Relaxed structures from a DFT study of these cases:
- (dimethylamino)trimethylsilane adsorbed on β-Si3N4(0001) with 6.0 Si-H and 6.0 NH per nm²
- the reaction N-H* + SiMe3(NMe2) → N-SiMe3* + HNMe2 (SiMe3(NMe2) = (dimethylamino)trimethylsilane) on β-Si3N4(0001) with 6.0 Si-H and 6.0 NH per nm²
- the reaction Si-H* + SiMe3(NMe2) → Si-NMe2* + SiHMe3 (SiMe3(NMe2) = (dimethylamino)trimethylsilane) on β-Si3N4(0001) with 6.0 Si-H and 6.0 NH per nm²
- the reaction Si-H* + SiMe3(NMe2) → Si-SiMe3* + HNMe2 (SiMe3(NMe2) = (dimethylamino)trimethylsilane) on β-Si3N4(0001) with 6.0 Si-H and 6.0 NH per nm²

They can include metastable forms and reference structures, such as a clean host or a free molecule. Learned potentials proposed many of the starting structures, and made any amorphous part.

A slab (C3H44N60Si46), relaxed in r2SCAN+rVV10 with the first 60 atoms held:
153
Lattice="13.1581 0 0 -6.5791 11.3953 0 0 0 27.5" pbc="T T F"
H 10.907 0.976 6
H 6.859 1.361 6
H 1.971 1.461 6
H 4.328 4.775 6
H 0.28 5.159 6
H 8.55 5.26 6
H -2.251 8.573 6
H 6.859 8.958 6
H 1.971 9.058 6
H 4.546 1.866 6.36
H -0.657 2.727 6.36
H 9.268 3.005 6.359
H -2.033 5.664 6.36
H 5.922 6.525 6.36
H 2.69 6.803 6.359
H 4.546 9.463 6.36
H -0.657 10.323 6.36
H -3.89 10.602 6.359
N 8.772 0 7.197
Si 10.487 0.212 7.197
Si 7.731 1.378 7.197
Si 1.52 2.207 7.197
N -0.203 2.392 7.197
N 4.609 2.426 7.197
N 8.752 2.779 7.197
N 2.193 3.798 7.197
Si 3.908 4.011 7.197
Si 1.152 5.177 7.197
Si 8.099 6.006 7.197
N -1.97 6.225 7.197
N 6.376 6.19 7.197
N 2.173 6.577 7.197
N -4.386 7.597 7.197
Si -2.672 7.809 7.197
Si 7.731 8.975 7.197
Si 1.52 9.804 7.197
N -0.203 9.989 7.197
N 4.609 10.023 7.197
N -4.406 10.375 7.197
N 4.386 0 8.649
N 10.985 1.02 8.649
N 1.97 1.372 8.649
N 6.782 1.406 8.649
Si 5.059 1.591 8.649
Si -1.152 2.42 8.649
Si 9.251 3.586 8.649
N -2.193 3.798 8.649
N 4.406 4.818 8.649
N 0.203 5.205 8.649
N 8.549 5.171 8.649
Si -1.52 5.39 8.649
Si 5.427 6.218 8.649
Si 2.672 7.384 8.649
N 4.386 7.597 8.649
N -2.173 8.617 8.649
N 1.97 8.969 8.649
N 6.782 9.003 8.649
Si 5.059 9.188 8.649
Si -1.152 10.017 8.649
Si -3.908 11.183 8.649
N 8.771 0 10.111
Si 10.487 0.203 10.094
Si 7.738 1.385 10.094
Si 1.51 2.213 10.092
N -0.219 2.397 10.107
N 4.615 2.414 10.103
N 8.758 2.792 10.104
N 2.189 3.8 10.108
Si 3.905 4.001 10.092
Si 1.155 5.186 10.106
Si 8.087 6.01 10.093
N -1.964 6.21 10.101
N 6.361 6.195 10.103
N 2.179 6.589 10.104
N -4.386 7.597 10.113
Si -2.669 7.797 10.091
Si 7.739 8.982 10.094
Si 1.51 9.808 10.094
N -0.218 9.991 10.103
N 4.615 10.013 10.102
N -4.395 10.384 10.102
N 10.956 1.027 11.533
N 1.993 1.387 11.523
N 6.79 1.384 11.532
N 4.385 4.823 11.527
N 8.554 5.189 11.535
N -2.191 8.618 11.528
N 1.982 8.986 11.533
N 6.79 8.987 11.532
Si 5.075 1.592 11.568
Si -1.163 2.408 11.571
Si 9.237 3.601 11.57
N 0.207 5.196 11.554
Si -1.506 5.393 11.57
Si 5.414 6.206 11.564
Si 2.663 7.397 11.568
Si 5.075 9.19 11.566
Si -1.158 10.002 11.568
Si -3.912 11.196 11.564
N 10.96 3.802 11.689
N 4.386 7.601 11.678
N -2.19 11.394 11.686
N -0.14 2.342 12.949
N -4.459 10.338 12.95
Si 10.468 0.255 13.003
Si 7.696 1.349 13.007
Si 1.568 2.194 12.993
N 4.611 2.498 12.951
N 8.691 2.744 12.955
Si 3.889 4.055 12.996
Si 8.125 5.997 13.004
N 6.423 6.163 12.954
N -1.993 6.293 12.955
N 2.129 6.535 12.95
Si -2.698 7.86 12.996
Si 7.695 8.95 13.007
Si 1.563 9.792 13.006
N -0.145 9.951 12.957
N 4.603 10.092 12.951
N 2.193 3.792 13.116
Si 1.098 5.15 13.059
N 8.768 0.001 13.159
N 8.761 7.597 13.159
H -2.271 5.687 13.716
H 4.564 1.947 13.798
H -0.621 2.461 13.83
H 9.182 2.987 13.806
H 5.965 6.488 13.795
H 2.613 6.805 13.797
H 4.545 9.534 13.792
H -0.595 10.299 13.793
H -3.948 10.569 13.792
H 10.937 1.042 14.168
H 2.005 1.396 14.163
H 6.78 1.359 14.17
H 4.348 4.839 14.166
H 8.579 5.198 14.166
H -2.24 8.665 14.15
H 2.021 8.995 14.166
H 6.779 8.967 14.17
H -1.981 3.849 14.595
Si 0.095 5.199 15.2
H -0.523 7.62 15.162
C -1.592 4.366 15.476
H -2.346 5.094 15.788
C 0.037 6.966 15.831
H 1.046 7.375 15.919
H 1.353 3.199 16.03
H 2.338 4.648 16.168
H -1.511 3.627 16.277
C 1.322 4.262 16.282
H -0.424 7.007 16.823
H 1.043 4.35 17.336
